Relaxed structures: F-43m ZnSe(110) on C2/c V2Se9(110)

6 cells of ZnSe(110) on 2 of V2Se9(110), with [001] along [1-12]; the film is strained by −0.2% and −1.2% in the plane and +0.7% along its normal. The learned potential PET-MAD placed the film on the substrate, for up to three pairs of terminations. DFT then relaxed up to 6 Å on each side of the interface, with the rest of the substrate held and the rest of the film rigid, and the same atoms of each slab alone.

The interface (168 Se, 24 V and 60 Zn atoms), relaxed in r2SCAN+rVV10:
252
Lattice="7.5949 8.178 0 -8.7046 8.178 0 0 0 57.6" pbc="T T F"
Se -3.139 5.797 6.996
Se 5.01 5.797 6.996
Se -5.596 11.335 7.838
Se 2.554 11.335 7.838
Se -1.121 5.812 8.102
Se -1.676 13.99 8.102
V -2.721 4.095 8.659
V -3.276 12.273 8.659
Se -3.16 9.854 8.991
Se 4.99 9.854 8.991
Se 1.713 4.207 9.412
Se 1.159 12.385 9.412
Se -7.526 8.987 9.548
Se 0.623 8.987 9.548
Se -5.512 7.87 9.575
Se 2.638 7.87 9.575
Se -0.784 3.017 9.804
Se -1.339 11.195 9.804
V -5.54 10.364 10.18
V 2.61 10.364 10.18
Se -3.737 4.621 10.615
Se -4.292 12.799 10.615
Se 0.354 6.111 11.672
Se -2.001 7.09 11.682
Se 6.149 7.09 11.682
Se -0.201 14.289 11.672
V -6.565 8.382 11.791
V 1.585 8.382 11.791
Se -4.455 9.686 12.33
Se 3.694 9.686 12.33
Se 2.251 2.63 12.484
Se 1.696 10.808 12.484
Se -0.31 0.729 12.635
Se -5.359 6.322 12.641
Se 2.791 6.322 12.641
Se -0.865 8.907 12.635
Se -1.84 4.296 13.805
Se -2.394 12.474 13.805
V -0.838 6.608 13.908
V -1.393 14.786 13.908
Se -6.539 7.539 14.273
Se 1.61 7.539 14.273
Se 0.135 4.526 14.956
Se -0.419 12.704 14.956
Se -2.91 7.455 15.053
Se 5.24 7.455 15.053
Se -4.385 4.442 15.735
Se 3.765 4.442 15.735
V -1.936 5.373 16.1
V -2.491 13.551 16.1
Se -0.934 7.684 16.204
Se -1.489 15.862 16.204
Se -1.91 3.074 17.374
Se -5.565 5.659 17.368
Se 2.585 5.659 17.368
Se -2.465 11.252 17.374
Se 1.72 2.322 17.595
Se -5.009 9.326 17.575
Se 3.14 9.326 17.575
Se 1.165 10.5 17.595
V -4.913 11.777 18.225
V 3.237 11.777 18.225
Se -0.729 4.897 18.28
Se -3.147 5.891 18.336
Se 5.003 5.891 18.336
Se -1.284 13.075 18.28
Se -7.222 7.548 19.72
Se 0.928 7.548 19.72
Se -1.49 8.542 19.775
Se 6.659 8.542 19.775
V -6.011 9.84 19.831
V 2.139 9.84 19.831
Se 2.79 4.113 20.481
Se -3.939 11.117 20.46
Se 4.21 11.117 20.46
Se 2.235 12.291 20.481
Se 0.245 2.187 20.682
Se -4.804 7.78 20.688
Se 3.346 7.78 20.688
Se -0.31 10.365 20.682
Se -1.285 5.755 21.852
Se -1.84 13.933 21.852
V -8.433 8.066 21.955
V -0.283 8.066 21.955
Se -5.985 8.997 22.32
Se 2.165 8.997 22.32
Se 0.69 5.984 23.003
Se 0.136 14.162 23.003
Se -2.355 8.914 23.099
Se 5.795 8.914 23.099
Se -3.83 5.9 23.782
Se 4.32 5.9 23.782
V -1.381 6.832 24.147
V -1.936 15.01 24.147
Se 0.175 0.965 24.251
Se -0.38 9.143 24.251
Se -1.396 4.57 25.373
Se 3.125 7.125 25.373
Se -4.969 7.199 25.382
Se -1.938 12.69 25.447
Se 2.251 3.743 25.647
Se -4.437 10.81 25.649
Se 3.499 10.924 25.583
Se 1.561 12.145 25.839
V -3.827 5.132 26.294
V 4.315 5.069 26.259
Se -0.187 6.326 26.35
Se 5.562 7.339 26.335
Se -0.751 14.52 26.341
Se -2.584 7.397 26.374
Se -6.633 8.877 27.449
Se 1.545 9.027 27.656
Se -0.821 2.292 27.767
V -5.477 11.261 27.894
V 2.725 11.365 27.954
Se 3.972 9.255 28.355
Se -2.782 4.405 28.489
Se 3.247 5.59 28.457
Se -3.47 12.642 28.543
Se -4.725 5.678 28.567
Se -1.135 10.489 28.569
Se 0.768 3.69 28.788
Se -4.028 9.353 28.904
V 0.845 1.279 29.261
Se 0.57 11.934 29.334
Se 6.659 7.91 29.56
V 0.595 9.469 29.843
Se 0.766 6.833 30.256
Se -1.289 7.949 30.317
Se 3.075 10.13 30.346
Se -5.57 10.408 30.291
Se -0.043 15.346 30.441
Se 0.362 2.24 32.243
Se -2.486 5.013 32.198
Se 4.093 6.497 32.165
Se -1.784 11.856 32.158
Se -5.2 7.801 32.394
Zn 1.746 6.946 32.525
Se 1.088 9.349 32.508
Zn -1.326 9.539 32.576
Zn -7.619 8.125 32.684
Zn -4.027 12.431 32.697
Zn -1.88 2.807 32.784
Zn -4.658 5.583 32.921
Zn -0.9 12.77 34.238
Zn 1.22 3.293 34.282
Zn -1.667 5.957 34.299
Zn 4.984 7.315 34.255
Se 0.751 5.696 34.363
Se 4.538 9.734 34.427
Se -5.081 11.142 34.421
Se 1.566 12.567 34.447
Se -1.29 15.185 34.401
Se -2.147 8.357 34.484
Zn -4.537 8.759 34.469
Zn 2.183 10.256 34.493
Se 0.301 2.293 36.358
Zn -2.106 2.617 36.428
Se -2.614 5.004 36.376
Zn -5.024 5.38 36.446
Se 4.105 6.377 36.37
Zn 1.69 6.672 36.392
Se -5.549 7.749 36.435
Zn -7.97 8.064 36.395
Se 1.212 9.08 36.398
Zn -1.191 9.444 36.434
Se -1.709 11.818 36.372
Zn -4.123 12.168 36.423
Zn 1.224 3.289 38.408
Se 0.734 5.678 38.408
Zn -1.677 6.015 38.408
Zn 5.022 7.378 38.408
Se -2.168 8.404 38.408
Zn -4.579 8.741 38.408
Se 4.531 9.767 38.408
Zn 2.12 10.104 38.408
Se -5.069 11.13 38.408
Se 1.63 12.493 38.408
Zn -0.781 12.83 38.408
Se -1.272 15.219 38.408
Se 0.286 2.271 40.418
Zn -2.125 2.608 40.418
Se -2.616 4.997 40.418
Zn -5.027 5.334 40.418
Se 4.083 6.359 40.418
Zn 1.672 6.697 40.418
Se -5.517 7.723 40.418
Zn -7.928 8.06 40.418
Se 1.182 9.085 40.418
Zn -1.229 9.423 40.418
Se -1.72 11.811 40.418
Zn -4.131 12.149 40.418
Zn 1.224 3.289 42.428
Se 0.734 5.678 42.428
Zn -1.677 6.015 42.428
Zn 5.022 7.378 42.428
Se -2.168 8.404 42.428
Zn -4.579 8.741 42.428
Se 4.531 9.767 42.428
Zn 2.12 10.104 42.428
Se -5.069 11.13 42.428
Se 1.63 12.493 42.428
Zn -0.781 12.83 42.428
Se -1.272 15.219 42.428
Se 0.286 2.271 44.438
Zn -2.125 2.608 44.438
Se -2.616 4.997 44.438
Zn -5.027 5.334 44.438
Se 4.083 6.359 44.438
Zn 1.672 6.697 44.438
Se -5.517 7.723 44.438
Zn -7.928 8.06 44.438
Se 1.182 9.085 44.438
Zn -1.229 9.423 44.438
Se -1.72 11.811 44.438
Zn -4.131 12.149 44.438
Zn 1.236 3.297 46.419
Zn -1.666 6.023 46.419
Zn 5.033 7.386 46.419
Zn -4.567 8.749 46.419
Zn 2.132 10.112 46.419
Zn -0.77 12.838 46.419
Se 0.75 5.69 46.466
Se -2.152 8.416 46.466
Se 4.547 9.779 46.466
Se -5.053 11.142 46.466
Se 1.646 12.505 46.466
Se -1.256 15.231 46.466
Se 0.288 2.266 48.427
Se -2.614 4.992 48.427
Se 4.085 6.355 48.427
Se -5.516 7.718 48.427
Se 1.184 9.081 48.427
Se -1.718 11.807 48.427
Zn -2.13 2.596 48.535
Zn -5.032 5.322 48.535
Zn 1.667 6.685 48.535
Zn -7.933 8.048 48.535
Zn -1.234 9.411 48.535
Zn -4.136 12.137 48.535
Zn 1.508 3.592 49.988
Zn -1.393 6.318 49.988
Zn 5.306 7.681 49.988
Zn -4.295 9.044 49.988
Zn 2.404 10.407 49.988
Zn -0.497 13.132 49.988
Se 0.827 5.773 50.623
Se -2.075 8.499 50.623
Se 4.624 9.862 50.623
Se -4.976 11.225 50.623
Se 1.723 12.588 50.623
Se -1.179 15.314 50.623

The strained slab of F-43m ZnSe(110) alone (60 Se and 60 Zn atoms), relaxed in r2SCAN+rVV10:
120
Lattice="7.5949 8.178 0 -8.7046 8.178 0 0 0 32" pbc="T T F"
Se 0.364 2.35 6.799
Se -2.537 5.076 6.799
Se 4.16 6.441 6.799
Se -5.439 7.803 6.799
Se 1.259 9.167 6.799
Se -1.642 11.892 6.799
Zn -1.856 2.896 7.435
Zn -4.757 5.622 7.434
Zn 1.94 6.986 7.435
Zn -7.659 8.348 7.434
Zn -0.96 9.711 7.436
Zn -3.861 12.438 7.436
Zn 1.203 3.262 8.887
Zn -1.697 5.989 8.889
Zn 5.001 7.351 8.888
Zn -4.599 8.714 8.888
Zn 2.1 10.077 8.888
Zn -0.802 12.803 8.888
Se 0.72 5.658 8.996
Se -2.182 8.385 8.997
Se 4.517 9.747 8.997
Se -5.084 11.111 8.997
Se 1.616 12.474 8.996
Se -1.286 15.2 8.996
Se 0.285 2.267 10.957
Zn -2.13 2.601 11.005
Se -2.616 4.994 10.959
Zn -5.031 5.326 11.005
Se 4.083 6.357 10.959
Zn 1.668 6.689 11.004
Se -5.517 7.72 10.958
Zn -7.933 8.052 11.004
Se 1.183 9.082 10.958
Zn -1.233 9.415 11.005
Se -1.72 11.808 10.958
Zn -4.135 12.141 11.005
Zn 1.207 3.273 12.986
Se 0.717 5.662 12.986
Zn -1.694 5.999 12.986
Zn 5.005 7.362 12.986
Se -2.185 8.388 12.986
Zn -4.596 8.725 12.986
Se 4.514 9.751 12.986
Zn 2.103 10.088 12.986
Se -5.086 11.114 12.986
Se 1.613 12.477 12.986
Zn -0.798 12.814 12.986
Se -1.289 15.203 12.986
Se 0.269 2.254 14.996
Zn -2.142 2.591 14.996
Se -2.633 4.98 14.996
Zn -5.044 5.317 14.996
Se 4.066 6.343 14.996
Zn 1.655 6.68 14.996
Se -5.534 7.706 14.996
Zn -7.946 8.043 14.996
Se 1.165 9.069 14.996
Zn -1.246 9.406 14.996
Se -1.737 11.795 14.996
Zn -4.148 12.132 14.996
Zn 1.207 3.273 17.006
Se 0.717 5.662 17.006
Zn -1.694 5.999 17.006
Zn 5.005 7.362 17.006
Se -2.185 8.388 17.006
Zn -4.596 8.725 17.006
Se 4.514 9.751 17.006
Zn 2.103 10.088 17.006
Se -5.086 11.114 17.006
Se 1.613 12.477 17.006
Zn -0.798 12.814 17.006
Se -1.289 15.203 17.006
Se 0.269 2.254 19.016
Zn -2.142 2.591 19.016
Se -2.633 4.98 19.016
Zn -5.044 5.317 19.016
Se 4.066 6.343 19.016
Zn 1.655 6.68 19.016
Se -5.534 7.706 19.016
Zn -7.946 8.043 19.016
Se 1.165 9.069 19.016
Zn -1.246 9.406 19.016
Se -1.737 11.795 19.016
Zn -4.148 12.132 19.016
Zn 1.219 3.28 20.997
Se 0.733 5.674 21.044
Zn -1.683 6.006 20.997
Zn 5.016 7.369 20.997
Se -2.169 8.4 21.044
Zn -4.584 8.732 20.997
Se 4.53 9.763 21.044
Zn 2.115 10.095 20.997
Se -5.071 11.126 21.044
Se 1.628 12.489 21.044
Zn -0.787 12.821 20.997
Se -1.273 15.215 21.044
Se 0.271 2.25 23.005
Se -2.631 4.976 23.005
Se 4.068 6.339 23.005
Se -5.533 7.702 23.005
Se 1.166 9.065 23.005
Se -1.735 11.791 23.005
Zn -2.147 2.579 23.113
Zn -5.049 5.305 23.113
Zn 1.65 6.668 23.113
Zn -7.95 8.031 23.113
Zn -1.251 9.394 23.113
Zn -4.153 12.12 23.113
Zn 1.491 3.575 24.566
Zn -1.41 6.301 24.566
Zn 5.289 7.664 24.566
Zn -4.312 9.027 24.566
Zn 2.387 10.39 24.566
Zn -0.514 13.116 24.566
Se 0.81 5.756 25.201
Se -2.092 8.482 25.201
Se 4.607 9.845 25.201
Se -4.994 11.208 25.201
Se 1.706 12.571 25.201
Se -1.196 15.297 25.201
